Relaxed structures: Fm-3m HfO2(110) on F-43m InAs(110)

3 cells of HfO2(110) on 2 of InAs(110), with [1-1-2] along [001]; the film is strained by −1.3% and −1.3% in the plane and +1.4% along its normal. The learned potential PET-MAD placed the film on the substrate, for up to three pairs of terminations. DFT then relaxed up to 6 Å on each side of the interface, with the rest of the substrate held and the rest of the film rigid, and the same atoms of each slab alone.

The strained slab of Fm-3m HfO2(110) alone (33 Hf and 66 O atoms), relaxed in r2SCAN+rVV10:
99
Lattice="0 6.0877 0 -8.6093 0 0 0 0 32" pbc="T T F"
O -4.902 0.777 6.876
O -0.553 0.841 6.937
O -7.772 2.807 6.875
O -3.422 2.87 6.937
O -2.032 4.836 6.876
O -6.292 4.899 6.937
Hf -6.996 0.86 7.195
Hf -1.257 2.889 7.195
Hf -4.126 4.918 7.195
Hf -4.152 1.838 8.539
Hf -7.022 3.868 8.539
Hf -1.282 5.897 8.539
O -6.258 1.904 8.768
O -1.959 1.897 8.79
O -4.829 3.926 8.789
O -0.518 3.933 8.769
O -7.698 5.955 8.789
O -3.388 5.963 8.769
O -0.886 0.37 10.591
O -3.756 2.399 10.591
O -6.625 4.428 10.591
O -5.184 0.379 10.709
Hf -7.221 0.542 10.742
O -8.054 2.408 10.709
Hf -1.482 2.571 10.742
O -2.315 4.437 10.709
Hf -4.352 4.6 10.742
O -6.496 1.568 12.459
Hf -4.338 1.577 12.46
O -2.179 1.585 12.459
Hf -7.208 3.606 12.46
O -5.048 3.614 12.459
O -0.756 3.597 12.459
O -7.918 5.643 12.459
O -3.626 5.627 12.459
Hf -1.468 5.635 12.46
Hf -7.208 0.562 14.265
O -5.048 0.57 14.265
O -0.756 0.553 14.265
O -7.918 2.599 14.265
O -3.626 2.583 14.265
Hf -1.468 2.592 14.265
O -6.496 4.612 14.265
Hf -4.338 4.621 14.265
O -2.179 4.629 14.265
O -6.496 1.568 16.071
Hf -4.338 1.577 16.071
O -2.179 1.585 16.071
Hf -7.208 3.606 16.071
O -5.048 3.614 16.071
O -0.756 3.597 16.071
O -7.918 5.643 16.071
O -3.626 5.627 16.071
Hf -1.468 5.635 16.071
Hf -7.208 0.562 17.877
O -5.048 0.57 17.877
O -0.756 0.553 17.877
O -7.918 2.599 17.877
O -3.626 2.583 17.877
Hf -1.468 2.592 17.877
O -6.496 4.612 17.877
Hf -4.338 4.621 17.877
O -2.179 4.629 17.877
O -6.496 1.568 19.682
Hf -4.338 1.577 19.683
O -2.179 1.585 19.683
Hf -7.208 3.606 19.683
O -5.048 3.614 19.683
O -0.756 3.597 19.682
O -7.918 5.643 19.683
O -3.626 5.627 19.682
Hf -1.468 5.635 19.683
Hf -7.208 0.566 21.42
Hf -1.468 2.595 21.42
Hf -4.338 4.624 21.42
O -5.039 0.582 21.492
O -0.747 0.567 21.489
O -7.909 2.612 21.492
O -3.616 2.596 21.489
O -6.486 4.625 21.489
O -2.169 4.641 21.492
O -6.498 1.563 23.29
O -2.192 1.564 23.293
O -5.062 3.593 23.293
O -0.758 3.592 23.29
O -7.932 5.622 23.293
O -3.628 5.621 23.29
Hf -4.341 1.569 23.46
Hf -7.211 3.599 23.46
Hf -1.471 5.628 23.46
Hf -7.213 0.554 24.885
Hf -1.474 2.584 24.885
Hf -4.344 4.613 24.885
O -5.076 0.532 25.138
O -0.732 0.584 25.147
O -7.945 2.561 25.138
O -3.602 2.613 25.147
O -6.472 4.643 25.147
O -2.206 4.59 25.138
